Relaxed surfaces of BaNb3Te3 (P63/m)

Miller indices refer to the conventional cell with roughly a = 9.4 Å, c = 4.7 Å. A slab's termination, or an adsorbate's site, needn't be the most stable one. Unless it was free, the lattice is the bulk crystal's, which may come from another functional.

A (10-10) slab (4 Ba, 12 Nb and 12 Te atoms), relaxed in r2SCAN+rVV10:
28
Lattice="4.7795 0 0 0 9.6637 0 0 0 30.5621" pbc="T T F"
Te 1.195 1.191 7.867
Te 3.585 7.437 8.415
Ba 1.195 4.792 8.687
Nb 3.585 0.589 9.354
Nb 1.195 8.566 9.686
Te 3.585 3.253 10.543
Nb 1.195 1.309 10.832
Nb 3.585 8.358 11.28
Te 1.195 6.413 11.689
Nb 3.585 1.105 12.441
Nb 1.195 9.103 12.732
Te 1.195 2.181 13.688
Ba 3.585 4.872 13.812
Te 3.585 8.527 14.292
Te 1.195 5.968 16.27
Ba 1.195 9.624 16.751
Te 3.585 2.651 16.874
Nb 3.585 5.393 17.83
Nb 1.195 3.727 18.121
Te 3.585 8.082 18.873
Nb 1.195 6.137 19.282
Nb 3.585 3.523 19.73
Te 1.195 1.579 20.019
Nb 3.585 5.929 20.876
Nb 1.195 4.243 21.208
Ba 3.585 0.039 21.875
Te 1.195 7.059 22.147
Te 3.585 3.641 22.695

A (11-20) slab (6 Ba, 18 Nb and 18 Te atoms), relaxed in r2SCAN+rVV10 with the first 24 atoms held:
42
Lattice="4.7795 0 0 0 16.738 0 0 0 32.1244" pbc="T T F"
Nb 1.195 7.149 12.282
Te 3.585 11.566 12.354
Te 3.585 16.113 12.732
Nb 3.585 8.67 12.813
Te 3.585 5.797 13.437
Te 1.195 2.572 13.856
Nb 1.195 16.437 14.48
Te 1.195 8.994 14.561
Te 1.195 13.541 14.938
Nb 3.585 1.22 15.01
Nb 3.585 15.217 15.532
Ba 1.195 5.579 16.062
Ba 3.585 11.159 16.062
Nb 1.195 1.521 16.593
Nb 1.195 15.518 17.114
Te 3.585 3.197 17.186
Nb 3.585 0.301 17.644
Te 3.585 7.744 17.564
Te 3.585 14.166 18.268
Te 1.195 10.941 18.688
Nb 1.195 8.068 19.312
Te 1.195 0.625 19.393
Te 1.195 5.172 19.77
Nb 3.585 9.589 19.842
Te 3.585 7.923 7.843
Te 1.195 11.115 9.005
Nb 1.195 8.195 9.308
Te 1.195 5.33 9.996
Nb 3.585 9.868 9.967
Nb 3.585 7.2 10.667
Ba 3.585 3.122 11.467
Nb 1.195 9.696 11.597
Ba 1.195 13.788 11.553
Nb 3.585 7.042 20.528
Ba 3.585 2.95 20.571
Ba 1.195 13.616 20.657
Nb 1.195 9.538 21.458
Te 3.585 11.408 22.128
Nb 1.195 6.87 22.157
Nb 3.585 8.543 22.816
Te 3.585 5.623 23.12
Te 1.195 8.815 24.281

A (21-30) slab (8 Ba, 24 Nb and 24 Te atoms), relaxed in r2SCAN+rVV10 with the first 32 atoms held:
56
Lattice="4.7795 0 0 0 25.5677 0 0 0 31.5941" pbc="T T F"
Nb 1.195 8.132 12.316
Nb 3.585 9.726 12.549
Nb 1.195 17.668 12.719
Nb 3.585 19.262 12.952
Ba 1.195 23.741 13.161
Te 3.585 7.023 13.705
Te 1.195 14.911 13.716
Nb 3.585 16.669 13.982
Te 3.585 0.583 14.226
Te 1.195 10.374 14.205
Nb 1.195 19.856 14.449
Te 1.195 3.935 14.726
Te 3.585 21.614 14.715
Ba 3.585 12.784 15.27
Nb 1.195 17.264 15.479
Nb 3.585 18.857 15.712
Nb 1.195 1.232 15.882
Nb 3.585 2.825 16.115
Ba 1.195 7.305 16.324
Te 3.585 16.154 16.868
Te 1.195 24.043 16.879
Nb 3.585 0.233 17.145
Te 3.585 9.715 17.39
Te 1.195 19.506 17.368
Nb 1.195 3.42 17.612
Te 3.585 5.178 17.878
Te 1.195 13.066 17.889
Ba 3.585 21.915 18.433
Nb 1.195 0.827 18.642
Nb 3.585 2.421 18.875
Nb 1.195 10.363 19.045
Nb 3.585 11.957 19.278
Te 3.585 7.996 7.811
Te 1.195 11.371 8.329
Nb 1.195 8.568 9.196
Nb 3.585 10.325 9.49
Te 1.195 5.896 10.433
Ba 1.195 14.532 10.352
Nb 3.585 7.865 10.725
Te 3.585 16.997 11.013
Nb 1.195 10.479 11.143
Te 3.585 12.397 11.539
Te 1.195 20.418 11.595
Ba 3.585 4.017 12.286
Ba 1.195 16.072 19.308
Te 3.585 25.239 19.999
Te 1.195 7.692 20.055
Nb 3.585 9.609 20.451
Te 1.195 3.091 20.581
Nb 1.195 12.224 20.869
Ba 3.585 5.557 21.242
Te 3.585 14.193 21.161
Nb 1.195 9.764 22.104
Nb 3.585 11.521 22.399
Te 3.585 8.718 23.265
Te 1.195 12.093 23.783

A (13-40) slab (10 Ba, 30 Nb and 30 Te atoms), relaxed in r2SCAN+rVV10 with the first 46 atoms held:
70
Lattice="4.7795 0 0 0 34.8429 0 0 0 31.8305" pbc="T T F"
Te 1.195 0.403 12.188
Nb 1.195 8.015 12.204
Te 3.585 23.105 12.542
Te 3.585 3.618 12.679
Nb 3.585 30.849 12.663
Ba 1.195 12.061 12.82
Nb 3.585 6.551 12.877
Nb 3.585 33.626 12.922
Te 3.585 9.46 13.24
Te 1.195 20.023 13.949
Nb 1.195 22.931 14.312
Nb 1.195 30.699 14.266
Ba 3.585 17.421 14.368
Te 1.195 25.865 14.509
Nb 1.195 33.477 14.525
Te 1.195 6.377 14.646
Te 3.585 13.725 14.863
Nb 3.585 21.468 14.984
Te 3.585 29.08 15.001
Ba 1.195 2.68 15.142
Nb 3.585 24.245 15.243
Nb 3.585 32.013 15.198
Te 3.585 0.079 15.561
Te 1.195 10.642 16.27
Nb 1.195 13.551 16.633
Nb 1.195 21.318 16.588
Ba 3.585 8.041 16.689
Te 1.195 16.484 16.83
Nb 1.195 24.096 16.847
Te 1.195 31.839 16.967
Te 3.585 4.344 17.185
Nb 3.585 12.087 17.305
Te 3.585 19.699 17.322
Nb 3.585 22.632 17.519
Ba 1.195 28.142 17.463
Nb 3.585 14.865 17.564
Te 3.585 25.541 17.882
Te 1.195 1.261 18.591
Nb 1.195 11.938 18.909
Nb 1.195 4.17 18.954
Ba 3.585 33.503 19.01
Te 1.195 7.103 19.151
Nb 1.195 14.715 19.168
Te 1.195 22.458 19.288
Nb 3.585 2.706 19.626
Te 3.585 10.318 19.643
Te 3.585 7.294 7.974
Te 1.195 4.165 9.257
Nb 1.195 7.142 9.498
Ba 3.585 1.575 10.024
Te 1.195 10.022 9.992
Te 3.585 32.539 10.23
Nb 3.585 5.76 10.44
Nb 3.585 8.533 10.539
Te 1.195 29.374 11.595
Nb 1.195 32.313 11.874
Nb 1.195 5.238 11.968
Ba 3.585 26.874 12.335
Ba 1.195 18.689 19.496
Nb 3.585 5.483 19.863
Nb 3.585 13.251 19.956
Te 3.585 16.19 20.235
Nb 1.195 2.188 21.292
Nb 1.195 4.961 21.391
Te 1.195 13.025 21.601
Te 3.585 0.699 21.839
Ba 1.195 9.146 21.806
Nb 3.585 3.579 22.332
Te 3.585 6.555 22.574
Te 1.195 3.427 23.857
